Relaxed structures from a DFT study of these cases:
- bulk polar (Pca21) ZrO2; stress-free
- bulk rock-salt VN; stress-free
- a shorted capacitor of polar (Pca21) ZrO2 (001) between N-ended VN(111) electrodes; 8 cation planes thick, rock-salt VN strained to fit the film, abrupt single-domain model

They can include metastable forms, forms that only their symmetry keeps from distorting, and reference structures, such as a clean host or a free molecule. Many lattices were held, and may come from another functional. Learned potentials proposed many of the starting structures, and made any amorphous part.

A periodic stack of film and electrode (50 N, 96 O, 40 V and 48 Zr atoms), relaxed in r2SCAN+rVV10 with its third lattice vector free:
234
Lattice="5.2694 0 0 0 15.1772 0 0.7572 -1.5334 32.0313" pbc="T T T"
Zr 2.743 2.616 0
Zr 2.448 12.85 0.053
O 0.933 1.609 0.322
O 0.713 11.848 0.444
O 0.769 6.764 0.589
O 3.435 11.28 0.812
O 1.479 4.048 0.897
O 3.335 6.24 0.854
O 3.746 1.319 1.146
O 4.101 3.832 1.147
O 4.06 8.766 1.209
O 1.423 9.198 1.151
O 4.017 13.942 1.181
O 1.411 14.243 1.184
Zr 5.309 2.546 2.386
Zr 2.683 4.998 2.451
Zr 0.139 7.67 2.483
Zr 2.78 10.084 2.523
Zr 0.093 12.737 2.464
Zr 2.815 -0.042 2.614
O 1.82 1.64 3.09
O 1.868 11.797 3.115
O 4.507 5.998 3.179
O 1.853 6.683 3.204
O 4.561 11.055 3.209
O 4.546 0.941 3.369
O 3.755 3.582 3.641
O 1.1 3.977 3.6
O 3.823 8.664 3.733
O 1.187 9.068 3.723
O 3.837 13.683 3.739
O 1.174 14.114 3.745
Zr 2.41 2.595 4.985
Zr 5.045 4.966 4.976
Zr 2.42 7.665 5.033
Zr 5.066 -0.114 5.112
Zr 5.06 10.007 5.053
Zr 2.407 12.718 5.05
O 3.224 0.846 5.656
O 0.652 1.618 5.69
O 3.268 5.936 5.66
O 0.634 6.677 5.688
O 3.256 10.978 5.663
O 0.642 11.732 5.702
O 3.983 3.561 6.212
O 1.354 3.987 6.197
O 3.981 8.629 6.29
O 1.347 9.037 6.283
O 3.965 13.659 6.293
O 1.35 14.08 6.306
Zr 5.388 2.596 7.533
Zr 2.744 4.947 7.527
Zr 2.75 -0.103 7.59
Zr 5.389 7.645 7.57
Zr 2.748 10 7.576
Zr 5.386 12.71 7.594
O 4.568 0.829 8.127
O 1.922 1.649 8.151
O 4.532 5.919 8.173
O 1.908 6.688 8.197
O 4.531 10.973 8.224
O 1.909 11.733 8.216
O 3.818 3.562 8.768
O 1.189 3.996 8.753
O 3.82 8.625 8.841
O 1.188 9.041 8.83
O 3.837 13.671 8.822
O 1.192 14.096 8.835
Zr 5.04 -0.1 10.113
Zr 2.406 2.584 10.066
Zr 5.045 4.941 10.057
Zr 2.399 7.656 10.109
Zr 5.041 9.986 10.118
Zr 2.425 12.722 10.101
O 3.199 0.79 10.585
O 0.565 1.689 10.577
O 3.242 5.909 10.673
O 0.6 6.706 10.711
O 0.63 11.732 10.716
O 3.272 10.985 10.8
O 3.962 3.558 11.302
O 1.312 4.001 11.28
O 3.946 13.656 11.347
O 3.962 8.614 11.399
O 1.332 9.053 11.389
O 1.341 14.085 11.369
Zr 2.777 -0.1 12.63
Zr 5.387 2.576 12.571
Zr 2.734 4.944 12.557
Zr 5.395 7.643 12.645
Zr 5.376 12.691 12.576
Zr 2.772 9.99 12.673
O 4.666 0.696 12.913
O 2.017 1.751 12.903
O 4.556 5.882 13.155
O 1.949 6.743 13.189
O 4.599 10.926 13.296
O 1.879 11.717 13.312
O 3.826 3.556 13.812
O 1.219 4.029 13.784
O 3.899 13.569 13.877
O 1.175 14.049 13.895
O 3.858 8.591 13.983
O 1.229 9.061 13.953
O 3.031 0.532 15.031
Zr 2.385 2.502 14.967
Zr 5.003 -0.078 15.071
O 0.414 1.826 15.073
Zr 5.014 4.915 15.054
Zr 2.397 12.792 15.094
Zr 2.351 7.605 15.167
Zr 5.039 9.951 15.195
O 0.468 6.777 15.541
O 3.145 5.809 15.578
O 3.303 10.976 15.594
O 1.274 3.992 16.24
O 0.934 11.544 16.249
O 3.898 3.436 16.336
O 1.183 8.949 16.52
O 3.857 13.554 16.468
O 1.283 14.061 16.474
O 3.799 8.655 16.581
O 4.678 0.651 17.148
O 2.077 1.76 17.092
Zr 5.478 2.507 17.369
Zr 2.492 10.291 17.394
Zr 2.793 -0.025 17.489
Zr 2.717 4.803 17.454
O 4.739 5.489 17.604
Zr 5.238 7.515 17.598
Zr 5.337 12.866 17.799
O 1.951 6.719 17.868
O 4.242 11.11 17.998
O 1.214 4.104 18.773
N 1.164 11.49 19.166
N 0.997 -0.875 19.303
N 3.665 13.08 19.303
N 0.621 1.837 19.382
N 3.763 3.694 19.405
N 0.77 8.568 19.378
N 3.194 9.498 19.387
N 3.332 0.702 19.505
V 4.955 5.074 19.466
N 4.056 6.807 19.502
V 2.224 7.276 19.697
V 4.239 11.136 20.003
V 1.473 0.641 20.271
V 1.627 10.126 20.255
V 2.182 12.939 20.321
V 4.217 1.954 20.381
N 1.222 5.903 20.366
V 4.479 -0.834 20.633
V 2.008 4.059 20.615
V 4.442 8.404 20.573
N 5.27 10.058 21.498
N 2.723 11.395 21.463
N 2.654 -0.795 21.6
N 5.309 0.758 21.622
N 2.631 8.293 21.574
N 5.318 12.869 21.559
N 2.765 2.341 21.653
N 5.558 3.867 21.667
N 2.879 5.232 21.877
N 5.173 7.161 21.861
V 0.927 5.648 22.323
V 3.613 0.541 22.628
V 3.508 9.86 22.562
V 3.552 12.861 22.632
V 0.723 -0.76 22.746
V 0.753 11.551 22.687
V 3.916 3.891 22.783
V 3.486 7.005 22.812
V 1.13 8.385 22.772
V 1.291 2.488 22.857
N 4.42 -0.773 23.849
N 1.812 0.733 23.829
N 4.339 8.571 23.839
N 1.797 9.945 23.782
N 4.587 2.281 23.884
N 2.014 3.775 23.931
N 1.716 6.795 23.881
N 4.432 11.447 23.903
N 1.792 12.873 23.895
N 4.676 5.317 23.963
V 2.593 8.407 24.852
V 2.838 5.119 24.955
V 2.511 -0.737 25.108
V 5.522 0.959 25.146
V 2.887 2.159 25.066
V 5.172 3.79 25.191
V 5.637 6.501 25.247
V 5.073 9.864 25.164
V 2.831 11.634 25.2
V 5.507 12.64 25.2
N 3.689 6.866 25.894
N 0.923 -0.739 26.135
N 3.595 0.692 26.053
N 1.104 2.309 26.121
N 1.13 5.157 26.145
N 0.798 8.393 26.072
N 1.02 11.285 26.101
N 3.628 12.981 26.102
N 3.635 3.75 26.183
N 3.469 9.843 26.172
V 4.479 -0.746 27.033
V 4.238 8.049 27.043
V 1.781 9.741 27.072
V 1.979 3.684 27.152
V 1.765 0.834 27.527
N 2.673 8.23 28.166
N 5.397 0.816 28.293
N 5.316 6.821 28.28
N 2.774 -0.526 28.428
N 2.747 2.239 28.409
N 5.369 3.783 28.391
N 4.953 13.076 28.448
N 2.693 5.311 28.579
N 1.072 10.402 28.664
V 4.477 2.263 28.837
V 4.486 5.293 28.83
V 1.803 6.902 28.852
V 5.913 11.872 29.419
V 3.525 13.563 29.49
N 2.025 12.653 30.398
O 4.69 5.211 30.587
O 1.711 7.236 30.626
O 4.543 2.303 30.667
O 4.688 11.77 30.705
O 4.275 -0.6 30.781
O 4.287 7.902 30.854
Zr 5.873 -1.528 31.935
Zr 3.331 6.452 31.867
Zr 5.797 8.504 31.944
Zr 5.595 3.805 31.959
